Relaxed crystal structures

Li2GeN2 (P-3m1), relaxed in r2SCAN:
{"group": "P-3m1", "cell": {"a": 3.043, "c": 5.386}, "sites": [["Li", "2d", "1/3", "2/3", 0.3652], ["Ge", "1a", 0, 0, 0], ["N", "2d", "1/3", "2/3", 0.794]]}

Li2TaN2 (P-3m1), relaxed in r2SCAN:
{"group": "P-3m1", "cell": {"a": 3.106, "c": 5.551}, "sites": [["Li", "2d", "1/3", "2/3", 0.3741], ["Ta", "1a", 0, 0, 0], ["N", "2d", "1/3", "2/3", 0.775]]}

Be2TiN2 (P-3m1), relaxed in r2SCAN:
{"group": "P-3m1", "cell": {"a": 2.876, "c": 5.322}, "sites": [["Be", "2d", "1/3", "2/3", 0.3658], ["Ti", "1a", 0, 0, 0], ["N", "2d", "1/3", "2/3", 0.7111]]}
